Relaxed crystal structures

Fe3VO6 (P-1), relaxed in r2SCAN+U:
{"group": "P-1", "cell": {"a": 6.433, "b": 6.156, "c": 6.756, "alpha": 61.98, "beta": 95.82, "gamma": 76.43}, "sites": [["Fe", "2i", 0.1812, 0.562, 0.7925], ["Fe", "2i", 0.1816, 0.0623, 0.791], ["V", "2i", 0.6803, 0.483, 0.6819], ["Fe", "2i", 0.6812, 0.98, 0.6864], ["O", "2i", 0.3237, 0.8624, 0.1093], ["O", "2i", 0.3227, 0.3651, 0.1056], ["O", "2i", 0.9952, 0.6184, 0.2598], ["O", "2i", 0.9916, 0.1175, 0.2577], ["O", "2i", 0.6484, 0.3716, 0.4339], ["O", "2i", 0.6546, 0.8652, 0.4391]]}

Fe7O10 (C2/m), relaxed in r2SCAN+U:
{"group": "C2/m", "cell": {"a": 15.327, "b": 3.036, "c": 8.428, "beta": 105.64}, "sites": [["Fe", "4i", 0.1016, 0, 0.1881], ["Fe", "4i", 0.6059, 0, 0.8302], ["Fe", "4i", 0.1986, 0, 0.6123], ["Fe", "2c", 0, 0, 0.5], ["O", "4i", 0.6009, 0, 0.0558], ["O", "4i", 0.9934, 0, 0.2499], ["O", "4i", 0.2077, 0, 0.3659], ["O", "4i", 0.6049, 0, 0.5666], ["O", "4i", 0.1856, 0, 0.8307]]}

Fe3VO6 (P-1), relaxed in PBEsol:
{"group": "P-1", "cell": {"a": 5.781, "b": 5.63, "c": 6.446, "alpha": 90.18, "beta": 104.36, "gamma": 75.47}, "sites": [["Fe", "2i", 0.2854, 0.9481, 0.825], ["Fe", "2i", 0.2882, 0.4031, 0.828], ["V", "2i", 0.7221, 0.8169, 0.6764], ["Fe", "2i", 0.7112, 0.3298, 0.6758], ["O", "2i", 0.3858, 0.9122, 0.1423], ["O", "2i", 0.4005, 0.3841, 0.1419], ["O", "2i", 0.9646, 0.7587, 0.2011], ["O", "2i", 0.9638, 0.2627, 0.2182], ["O", "2i", 0.6867, 0.5915, 0.4642], ["O", "2i", 0.6906, 0.0646, 0.4705]]}
